Relaxed structures from a DFT study of these cases:
- bulk tetragonal (P4mm) KNbO3; stress-free
- bulk fcc Ir; stress-free
- a shorted capacitor of tetragonal (P4mm) KNbO3 (001) between Ir(001) electrodes; 17 cation planes thick, ending in NbO2, fcc Ir strained to fit the film, abrupt single-domain model

They can include metastable forms, forms that only their symmetry keeps from distorting, and reference structures, such as a clean host or a free molecule. Many lattices were held, and may come from another functional. Learned potentials proposed many of the starting structures, and made any amorphous part.

A periodic stack of film and electrode (10 Ir, 8 K, 9 Nb and 26 O atoms), relaxed in r2SCAN+rVV10 with its third lattice vector free:
53
Lattice="3.9696 0 0 0 3.9696 0 0 0 43.6981" pbc="T T T"
K 0 0 0.049
O 1.985 0 1.952
O 0 1.985 1.952
Nb 1.985 1.985 2.054
K 0 0 4.018
O 1.985 1.985 3.952
O 1.985 0 5.97
O 0 1.985 5.97
Nb 1.985 1.985 6.078
K 0 0 8.035
O 1.985 1.985 7.976
O 1.985 0 9.993
O 0 1.985 9.993
Nb 1.985 1.985 10.101
O 1.985 1.985 11.999
K 0 0 12.059
O 1.985 0 14.016
O 0 1.985 14.016
Nb 1.985 1.985 14.124
O 1.985 1.985 16.023
K 0 0 16.084
O 1.985 0 18.041
O 0 1.985 18.041
Nb 1.985 1.985 18.146
O 1.985 1.985 20.049
K 0 0 20.107
O 1.985 0 22.067
O 0 1.985 22.067
Nb 1.985 1.985 22.163
K 0 0 24.122
O 1.985 1.985 24.077
O 1.985 0 26.093
O 0 1.985 26.093
Nb 1.985 1.985 26.167
K 0 0 28.094
O 1.985 1.985 28.099
O 1.985 0 30.04
O 0 1.985 30.04
Nb 1.985 1.985 30.159
Ir 1.985 0 32.136
Ir 0 1.985 32.136
Ir 0 0 33.992
Ir 1.985 1.985 34.041
Ir 1.985 0 35.888
Ir 0 1.985 35.888
Ir 1.985 1.985 37.741
Ir 0 0 37.797
Ir 1.985 0 39.63
Ir 0 1.985 39.63
O 1.985 0 41.715
O 0 1.985 41.715
Nb 1.985 1.985 41.706
O 1.985 1.985 43.633
